Relaxed structures from a DFT study of CH3C(CH2)NCCH2 adsorbed on Si-terminated NiSi2(111)

They can include metastable forms and reference structures, such as a clean host or a free molecule. Learned potentials proposed many of the starting structures, and made any amorphous part.

A slab (C5H7NNi36Si72), relaxed in rev-vdW-DF2 with the first 54 atoms held:
121
Lattice="11.5344 0 0 -5.7672 9.9891 0 0 0 30" pbc="T T F"
Si 0 2.22 6
Si 3.845 2.22 6
Si 7.69 2.22 6
Si -1.922 5.55 6
Si 1.922 5.55 6
Si 5.767 5.55 6
Si -3.845 8.879 6
Si 0 8.879 6
Si 3.845 8.879 6
Ni 1.922 1.11 6.785
Ni 5.767 1.11 6.785
Ni 9.612 1.11 6.785
Ni 0 4.44 6.785
Ni 3.845 4.44 6.785
Ni 7.69 4.44 6.785
Ni -1.922 7.769 6.785
Ni 1.922 7.769 6.785
Ni 5.767 7.769 6.785
Si 0 0 7.57
Si 3.845 0 7.57
Si 7.69 0 7.57
Si -1.922 3.33 7.57
Si 1.922 3.33 7.57
Si 5.767 3.33 7.57
Si -3.845 6.659 7.57
Si 0 6.659 7.57
Si 3.845 6.659 7.57
Si 1.922 1.11 9.139
Si 5.767 1.11 9.139
Si 9.612 1.11 9.139
Si 0 4.44 9.139
Si 3.845 4.44 9.139
Si 7.69 4.44 9.139
Si -1.922 7.769 9.139
Si 1.922 7.769 9.139
Si 5.767 7.769 9.139
Ni 0 0 9.924
Ni 3.845 0 9.924
Ni 7.69 0 9.924
Ni -1.922 3.33 9.924
Ni 1.922 3.33 9.924
Ni 5.767 3.33 9.924
Ni -3.845 6.659 9.924
Ni 0 6.659 9.924
Ni 3.845 6.659 9.924
Si 0 2.22 10.709
Si 3.845 2.22 10.709
Si 7.69 2.22 10.709
Si -1.922 5.55 10.709
Si 1.922 5.55 10.709
Si 5.767 5.55 10.709
Si -3.845 8.879 10.709
Si 0 8.879 10.709
Si 3.845 8.879 10.709
Si 1.951 3.316 12.275
Si 5.794 3.314 12.272
Si 9.627 3.295 12.271
Si -3.811 6.635 12.277
Si 0.024 6.641 12.284
Si 3.873 6.65 12.275
Si -5.718 9.972 12.266
Si -1.877 9.973 12.279
Si 1.953 9.979 12.279
Ni 0.024 2.195 13.046
Ni -1.898 5.497 13.046
Ni 5.794 5.534 13.049
Ni 3.902 8.883 13.045
Ni 3.879 2.206 13.054
Ni 7.7 2.2 13.094
Ni 1.954 5.534 13.06
Ni -3.792 8.854 13.069
Ni 0.044 8.868 13.075
Si 1.956 1.095 13.824
Si 0.038 4.409 13.832
Si -1.864 7.719 13.816
Si 1.983 7.763 13.809
Si 5.81 7.755 13.84
Si 5.78 1.089 13.903
Si 9.638 1.105 13.868
Si 3.881 4.418 13.852
Si 7.709 4.423 13.877
Si 0.044 2.187 15.427
Si 3.886 2.218 15.45
Si -1.887 5.471 15.433
Si 1.988 5.529 15.446
Si 5.777 5.526 15.428
Si -3.74 8.837 15.434
Si 3.94 8.899 15.426
Si 7.698 2.211 15.491
Si 0.074 8.861 15.488
Ni 1.972 1.086 16.104
Ni 0.061 4.396 16.123
Ni -1.783 7.655 16.086
Ni 2.049 7.776 16.077
Ni 5.851 7.766 16.14
Ni 5.762 1.073 16.23
Ni 9.64 1.126 16.178
Ni 3.882 4.424 16.167
Ni 7.701 4.459 16.197
Si 0.144 6.631 16.839
Si 0.046 0 16.902
Si 1.963 3.288 16.886
Si 5.795 3.315 16.924
Si -1.878 3.351 16.919
Si -3.793 6.705 16.936
Si 3.926 6.663 16.878
Si 1.971 9.965 16.91
Si -1.95 9.879 16.963
C -2.565 7.447 18.179
C -2.507 8.923 18.58
C 0.269 6.826 18.748
H 0.321 7.916 18.909
H -3.49 9.326 18.886
H 1.216 6.379 19.085
N -2.12 6.533 19.11
C -0.912 6.216 19.419
H -1.814 9.059 19.426
H -0.13 4.305 19.944
C -0.675 5.136 20.427
H -1.624 4.761 20.827
H -0.037 5.5 21.247

A slab (C5H7NNi36Si72), relaxed in rev-vdW-DF2 with the first 54 atoms held:
121
Lattice="11.5344 0 0 -5.7672 9.9891 0 0 0 30" pbc="T T F"
Si 0 2.22 6
Si 3.845 2.22 6
Si 7.69 2.22 6
Si -1.922 5.55 6
Si 1.922 5.55 6
Si 5.767 5.55 6
Si -3.845 8.879 6
Si 0 8.879 6
Si 3.845 8.879 6
Ni 1.922 1.11 6.785
Ni 5.767 1.11 6.785
Ni 9.612 1.11 6.785
Ni 0 4.44 6.785
Ni 3.845 4.44 6.785
Ni 7.69 4.44 6.785
Ni -1.922 7.769 6.785
Ni 1.922 7.769 6.785
Ni 5.767 7.769 6.785
Si 0 0 7.57
Si 3.845 0 7.57
Si 7.69 0 7.57
Si -1.922 3.33 7.57
Si 1.922 3.33 7.57
Si 5.767 3.33 7.57
Si -3.845 6.659 7.57
Si 0 6.659 7.57
Si 3.845 6.659 7.57
Si 1.922 1.11 9.139
Si 5.767 1.11 9.139
Si 9.612 1.11 9.139
Si 0 4.44 9.139
Si 3.845 4.44 9.139
Si 7.69 4.44 9.139
Si -1.922 7.769 9.139
Si 1.922 7.769 9.139
Si 5.767 7.769 9.139
Ni 0 0 9.924
Ni 3.845 0 9.924
Ni 7.69 0 9.924
Ni -1.922 3.33 9.924
Ni 1.922 3.33 9.924
Ni 5.767 3.33 9.924
Ni -3.845 6.659 9.924
Ni 0 6.659 9.924
Ni 3.845 6.659 9.924
Si 0 2.22 10.709
Si 3.845 2.22 10.709
Si 7.69 2.22 10.709
Si -1.922 5.55 10.709
Si 1.922 5.55 10.709
Si 5.767 5.55 10.709
Si -3.845 8.879 10.709
Si 0 8.879 10.709
Si 3.845 8.879 10.709
Si 7.714 0.001 12.267
Si -1.889 3.31 12.278
Si 1.954 3.306 12.276
Si 5.799 3.305 12.284
Si -3.812 6.636 12.281
Si 0.032 6.641 12.276
Si 3.871 6.635 12.279
Si -5.739 9.976 12.272
Si -1.882 9.987 12.265
Ni -3.787 8.882 13.033
Ni 0.033 8.874 13.05
Ni 3.851 8.876 13.036
Ni 0.034 2.194 13.065
Ni 3.874 2.201 13.087
Ni 7.732 2.207 13.095
Ni -1.884 5.527 13.053
Ni 1.951 5.52 13.06
Ni 5.796 5.51 13.062
Si 5.802 7.76 13.718
Si 1.949 7.749 13.823
Si -1.881 7.75 13.825
Si 1.955 1.091 13.885
Si 5.804 1.096 13.878
Si 9.653 1.086 13.891
Si 0.032 4.409 13.861
Si 3.875 4.419 13.879
Si 7.731 4.43 13.886
Si -1.836 5.496 15.443
Si 1.95 5.495 15.448
Si -3.778 8.85 15.397
Si 3.877 8.845 15.408
Si 0.054 8.861 15.43
Si 0.055 2.184 15.455
Si 3.882 2.171 15.482
Si 7.766 2.182 15.493
Si 5.81 5.48 15.471
Ni 5.813 7.721 15.936
Ni -1.854 7.725 16.111
Ni 1.957 7.724 16.105
Ni 1.947 1.027 16.214
Ni 9.707 1.032 16.218
Ni 5.824 1.087 16.185
Ni 0.054 4.385 16.174
Ni 3.876 4.4 16.193
Ni 7.765 4.428 16.203
Si -1.863 3.278 16.923
Si 1.965 3.271 16.913
Si 5.822 3.313 16.939
Si 0.054 6.628 16.886
Si -3.813 6.708 16.885
Si 3.894 6.66 16.899
Si -1.869 9.925 16.916
Si 1.978 9.928 16.918
Si 5.839 9.833 17.043
C 5.839 8.096 17.938
N 7.064 7.482 18.352
C 4.564 7.51 18.519
H 3.813 8.258 18.82
H -2.035 6.757 19.291
H 4.762 6.838 19.368
H 8.344 5.484 19.73
C -4.029 7.471 19.683
C -2.895 6.525 19.943
H 6.148 8.954 20.401
C -4.58 8.257 20.628
H -2.563 6.592 20.985
H -4.206 8.225 21.649

A slab (C5H7NNi36Si72), relaxed in rev-vdW-DF2 with the first 54 atoms held:
121
Lattice="11.5344 0 0 -5.7672 9.9891 0 0 0 30" pbc="T T F"
Si 0 2.22 6
Si 3.845 2.22 6
Si 7.69 2.22 6
Si -1.922 5.55 6
Si 1.922 5.55 6
Si 5.767 5.55 6
Si -3.845 8.879 6
Si 0 8.879 6
Si 3.845 8.879 6
Ni 1.922 1.11 6.785
Ni 5.767 1.11 6.785
Ni 9.612 1.11 6.785
Ni 0 4.44 6.785
Ni 3.845 4.44 6.785
Ni 7.69 4.44 6.785
Ni -1.922 7.769 6.785
Ni 1.922 7.769 6.785
Ni 5.767 7.769 6.785
Si 0 0 7.57
Si 3.845 0 7.57
Si 7.69 0 7.57
Si -1.922 3.33 7.57
Si 1.922 3.33 7.57
Si 5.767 3.33 7.57
Si -3.845 6.659 7.57
Si 0 6.659 7.57
Si 3.845 6.659 7.57
Si 1.922 1.11 9.139
Si 5.767 1.11 9.139
Si 9.612 1.11 9.139
Si 0 4.44 9.139
Si 3.845 4.44 9.139
Si 7.69 4.44 9.139
Si -1.922 7.769 9.139
Si 1.922 7.769 9.139
Si 5.767 7.769 9.139
Ni 0 0 9.924
Ni 3.845 0 9.924
Ni 7.69 0 9.924
Ni -1.922 3.33 9.924
Ni 1.922 3.33 9.924
Ni 5.767 3.33 9.924
Ni -3.845 6.659 9.924
Ni 0 6.659 9.924
Ni 3.845 6.659 9.924
Si 0 2.22 10.709
Si 3.845 2.22 10.709
Si 7.69 2.22 10.709
Si -1.922 5.55 10.709
Si 1.922 5.55 10.709
Si 5.767 5.55 10.709
Si -3.845 8.879 10.709
Si 0 8.879 10.709
Si 3.845 8.879 10.709
Si -1.888 3.309 12.278
Si 1.95 3.312 12.271
Si 5.807 3.306 12.284
Si -3.804 6.634 12.286
Si 0.008 6.647 12.269
Si 3.892 6.649 12.279
Si -5.711 9.969 12.274
Si -1.907 9.953 12.278
Si 1.956 9.977 12.278
Ni 3.869 2.178 13.042
Ni 1.929 5.549 13.017
Ni 0.019 8.863 13.05
Ni 3.905 8.877 13.031
Ni 0.046 2.201 13.055
Ni 7.731 2.201 13.065
Ni -1.883 5.517 13.083
Ni 5.819 5.533 13.065
Ni -3.813 8.834 13.12
Si 3.868 4.424 13.727
Si 5.804 1.09 13.832
Si 1.964 7.769 13.773
Si 1.958 1.074 13.877
Si 9.663 1.096 13.851
Si 0.041 4.413 13.873
Si 7.731 4.417 13.886
Si -1.873 7.729 13.914
Si 5.789 7.737 13.925
Si 0.061 2.182 15.437
Si 3.902 2.181 15.406
Si 1.944 5.566 15.373
Si 3.923 8.895 15.411
Si 7.779 2.175 15.459
Si -1.853 5.484 15.496
Si 5.855 5.512 15.475
Si -3.778 8.813 15.523
Si 0.036 8.864 15.452
Ni 3.878 4.462 15.953
Ni 1.994 7.8 16.024
Ni 5.821 1.099 16.125
Ni 2.001 1.073 16.198
Ni 9.702 1.095 16.164
Ni 0.129 4.398 16.191
Ni 7.75 4.378 16.201
Ni -1.84 7.694 16.232
Ni 5.782 7.708 16.272
Si -1.824 3.311 16.945
Si 2.066 3.281 16.937
Si 5.77 3.302 16.903
Si 3.744 6.606 16.938
Si -1.827 9.946 16.942
Si -5.711 9.962 16.91
Si 1.986 9.982 16.879
Si -3.783 6.598 16.967
Si 0.164 6.642 16.993
C 3.429 4.199 17.928
N 3.002 5.542 18.354
C 4.705 3.62 18.517
H 1.429 7.794 18.836
C 0.947 6.811 18.862
C 1.837 5.658 18.996
H 4.559 2.671 19.062
H 5.191 4.341 19.195
H 0.353 4.163 19.46
H 0.139 6.788 19.606
C 1.321 4.529 19.841
H 2.018 3.687 19.906
H 1.136 4.929 20.852

A slab (C5H7NNi36Si72), relaxed in rev-vdW-DF2 with the first 54 atoms held:
121
Lattice="11.5344 0 0 -5.7672 9.9891 0 0 0 30" pbc="T T F"
Si 0 2.22 6
Si 3.845 2.22 6
Si 7.69 2.22 6
Si -1.922 5.55 6
Si 1.922 5.55 6
Si 5.767 5.55 6
Si -3.845 8.879 6
Si 0 8.879 6
Si 3.845 8.879 6
Ni 1.922 1.11 6.785
Ni 5.767 1.11 6.785
Ni 9.612 1.11 6.785
Ni 0 4.44 6.785
Ni 3.845 4.44 6.785
Ni 7.69 4.44 6.785
Ni -1.922 7.769 6.785
Ni 1.922 7.769 6.785
Ni 5.767 7.769 6.785
Si 0 0 7.57
Si 3.845 0 7.57
Si 7.69 0 7.57
Si -1.922 3.33 7.57
Si 1.922 3.33 7.57
Si 5.767 3.33 7.57
Si -3.845 6.659 7.57
Si 0 6.659 7.57
Si 3.845 6.659 7.57
Si 1.922 1.11 9.139
Si 5.767 1.11 9.139
Si 9.612 1.11 9.139
Si 0 4.44 9.139
Si 3.845 4.44 9.139
Si 7.69 4.44 9.139
Si -1.922 7.769 9.139
Si 1.922 7.769 9.139
Si 5.767 7.769 9.139
Ni 0 0 9.924
Ni 3.845 0 9.924
Ni 7.69 0 9.924
Ni -1.922 3.33 9.924
Ni 1.922 3.33 9.924
Ni 5.767 3.33 9.924
Ni -3.845 6.659 9.924
Ni 0 6.659 9.924
Ni 3.845 6.659 9.924
Si 0 2.22 10.709
Si 3.845 2.22 10.709
Si 7.69 2.22 10.709
Si -1.922 5.55 10.709
Si 1.922 5.55 10.709
Si 5.767 5.55 10.709
Si -3.845 8.879 10.709
Si 0 8.879 10.709
Si 3.845 8.879 10.709
Si -1.887 3.315 12.267
Si 1.96 3.308 12.275
Si 5.803 3.314 12.281
Si -3.813 6.642 12.276
Si 0.026 6.637 12.267
Si 3.877 6.643 12.278
Si -5.736 9.969 12.278
Si -1.892 9.968 12.28
Si 1.953 9.971 12.278
Ni 1.947 5.527 13.047
Ni 0.036 2.207 13.052
Ni 3.884 2.199 13.073
Ni 7.738 2.21 13.052
Ni -1.891 5.527 13.068
Ni 5.806 5.532 13.059
Ni 0.03 8.843 13.055
Ni -3.809 8.857 13.063
Ni 3.874 8.862 13.062
Si 1.956 1.087 13.84
Si 5.816 1.083 13.788
Si 3.879 4.426 13.828
Si 1.958 7.74 13.85
Si 9.655 1.093 13.851
Si 0.033 4.42 13.858
Si 7.722 4.419 13.864
Si -1.89 7.746 13.861
Si 5.801 7.751 13.858
Si 0.059 2.197 15.433
Si -1.889 5.522 15.449
Si 1.962 5.518 15.427
Si 3.89 8.851 15.449
Si 3.913 2.188 15.491
Si 7.756 2.189 15.452
Si 5.819 5.529 15.464
Si -3.796 8.846 15.468
Si 0.055 8.834 15.454
Ni 5.852 1.06 16.035
Ni 1.974 1.084 16.128
Ni 3.885 4.426 16.107
Ni 9.685 1.083 16.156
Ni 0.038 4.415 16.169
Ni 7.725 4.403 16.169
Ni -1.878 7.739 16.162
Ni 1.978 7.723 16.157
Ni 5.812 7.745 16.166
Si -1.886 3.3 16.882
Si 1.984 3.309 16.881
Si 5.782 3.269 16.933
Si -3.797 6.624 16.912
Si 0.041 6.64 16.885
Si 3.891 6.617 16.885
Si -5.705 9.968 16.879
Si -1.845 9.987 16.928
Si 1.965 9.968 16.889
C 4.182 0.208 18.845
C 5.57 2.897 18.798
H 5.27 0.1 18.986
H 7.626 3.265 19.203
H 1.594 0.969 19.344
C 3.676 1.528 19.345
N 4.29 2.657 19.275
H -2.106 9.362 19.338
C 6.652 2.978 19.602
C 2.317 1.504 19.983
H 1.957 2.522 20.175
H 6.579 2.768 20.672
H 2.372 0.952 20.936

A slab (C5H7NNi36Si72), relaxed in rev-vdW-DF2 with the first 54 atoms held:
121
Lattice="11.5344 0 0 -5.7672 9.9891 0 0 0 30" pbc="T T F"
Si 0 2.22 6
Si 3.845 2.22 6
Si 7.69 2.22 6
Si -1.922 5.55 6
Si 1.922 5.55 6
Si 5.767 5.55 6
Si -3.845 8.879 6
Si 0 8.879 6
Si 3.845 8.879 6
Ni 1.922 1.11 6.785
Ni 5.767 1.11 6.785
Ni 9.612 1.11 6.785
Ni 0 4.44 6.785
Ni 3.845 4.44 6.785
Ni 7.69 4.44 6.785
Ni -1.922 7.769 6.785
Ni 1.922 7.769 6.785
Ni 5.767 7.769 6.785
Si 0 0 7.57
Si 3.845 0 7.57
Si 7.69 0 7.57
Si -1.922 3.33 7.57
Si 1.922 3.33 7.57
Si 5.767 3.33 7.57
Si -3.845 6.659 7.57
Si 0 6.659 7.57
Si 3.845 6.659 7.57
Si 1.922 1.11 9.139
Si 5.767 1.11 9.139
Si 9.612 1.11 9.139
Si 0 4.44 9.139
Si 3.845 4.44 9.139
Si 7.69 4.44 9.139
Si -1.922 7.769 9.139
Si 1.922 7.769 9.139
Si 5.767 7.769 9.139
Ni 0 0 9.924
Ni 3.845 0 9.924
Ni 7.69 0 9.924
Ni -1.922 3.33 9.924
Ni 1.922 3.33 9.924
Ni 5.767 3.33 9.924
Ni -3.845 6.659 9.924
Ni 0 6.659 9.924
Ni 3.845 6.659 9.924
Si 0 2.22 10.709
Si 3.845 2.22 10.709
Si 7.69 2.22 10.709
Si -1.922 5.55 10.709
Si 1.922 5.55 10.709
Si 5.767 5.55 10.709
Si -3.845 8.879 10.709
Si 0 8.879 10.709
Si 3.845 8.879 10.709
Si -1.872 3.31 12.265
Si 1.948 3.314 12.283
Si 5.793 3.315 12.281
Si -3.811 6.642 12.275
Si 0.043 6.625 12.267
Si 3.874 6.646 12.277
Si -5.739 9.971 12.277
Si -1.898 9.969 12.279
Si 1.957 9.966 12.271
Ni 7.752 2.211 13.032
Ni -1.875 5.523 13.05
Ni 5.8 5.539 13.05
Ni 0.035 8.827 13.038
Ni 0.033 2.194 13.088
Ni 3.859 2.206 13.064
Ni 1.965 5.534 13.092
Ni -3.818 8.858 13.06
Ni 3.874 8.864 13.065
Si 5.811 1.084 13.718
Si 7.731 4.425 13.821
Si -1.889 7.739 13.833
Si 1.958 1.082 13.883
Si 9.647 1.085 13.881
Si 0.043 4.416 13.877
Si 3.893 4.419 13.883
Si 1.96 7.753 13.886
Si 5.796 7.752 13.86
Si 7.757 2.199 15.396
Si -1.851 5.516 15.43
Si 5.821 5.559 15.434
Si 0.041 8.828 15.409
Si 0.035 2.182 15.485
Si 3.867 2.197 15.475
Si 1.982 5.541 15.49
Si -3.819 8.836 15.451
Si 3.897 8.851 15.456
Ni 5.806 1.081 15.935
Ni 7.747 4.431 16.102
Ni -1.887 7.728 16.119
Ni 1.965 1.062 16.198
Ni 9.612 1.075 16.211
Ni 0.068 4.405 16.184
Ni 3.929 4.418 16.195
Ni 5.805 7.748 16.173
Ni 1.958 7.792 16.212
Si -1.896 3.315 16.915
Si 1.995 3.294 16.94
Si 5.888 3.253 16.871
Si -3.796 6.622 16.89
Si 0.031 6.644 16.921
Si 3.886 6.642 16.917
Si -1.835 9.939 16.911
Si -5.737 9.964 16.917
Si 7.643 0.045 17.023
C 6.153 0.928 17.94
N 6.251 2.3 18.331
C 5.008 0.129 18.535
H -0.491 9.098 18.855
H 4.51 0.656 19.363
H 5.473 4.604 19.396
C 6.461 2.731 19.653
C 6.061 3.955 20.048
H 8.197 1.53 20.055
C 7.233 1.785 20.525
H 6.692 0.839 20.682
H 6.322 4.331 21.035
H 7.422 2.239 21.505
